Relaxed point defects in TeNb6Bi (P4/nmm)

Each is one defect in a periodic cell, named by the atoms that it adds and removes. Nearby atoms may have rearranged, and its site needn't be the most stable one. Unless it was free, the lattice is the bulk crystal's, which may come from another functional.

One interstitial H atom (Bi4HNb24Te4), relaxed in r2SCAN with the lattice free:
33
Lattice="-3.4469 -3.446 -0.0094 -3.3677 0 28.9224 -0.1584 0 -57.8636" pbc="T T T"
Te -2.81 -2.576 -56.193
Nb -1.092 -0.852 -54.699
Nb -2.778 -2.572 -53.132
Nb -1.027 -0.852 -51.595
Nb -2.672 -2.531 -49.919
Bi -0.978 -0.852 -45.078
Nb -0.968 -0.852 -39.933
Nb -2.694 -2.575 -38.473
Nb -0.973 -0.852 -36.883
Nb -2.696 -2.575 -35.275
Nb -0.974 -0.852 -33.72
Nb -2.7 -2.575 -32.167
Te -0.98 -0.852 -30.667
Te -2.731 -2.575 -27.261
Nb -1.011 -0.852 -25.76
Nb -2.698 -2.579 -24.2
H -3.376 -0.852 -21.031
Nb -4.333 -0.852 -19.352
Nb -6.058 -2.582 -17.907
Bi -6.055 -2.575 -12.775
Nb -0.889 -0.852 -11
Nb -2.615 -2.575 -9.541
Nb -0.893 -0.852 -7.951
Nb -2.617 -2.575 -6.344
Nb -0.895 -0.852 -4.788
Nb -2.62 -2.575 -3.235
Te -0.901 -0.852 -1.735
Nb -4.28 -0.852 6.28
Nb -5.96 -2.62 7.936
Nb -4.225 -0.852 9.546
Nb -5.979 -2.569 11.024
Bi -4.258 -0.852 12.78
Bi -5.975 -2.575 16.157
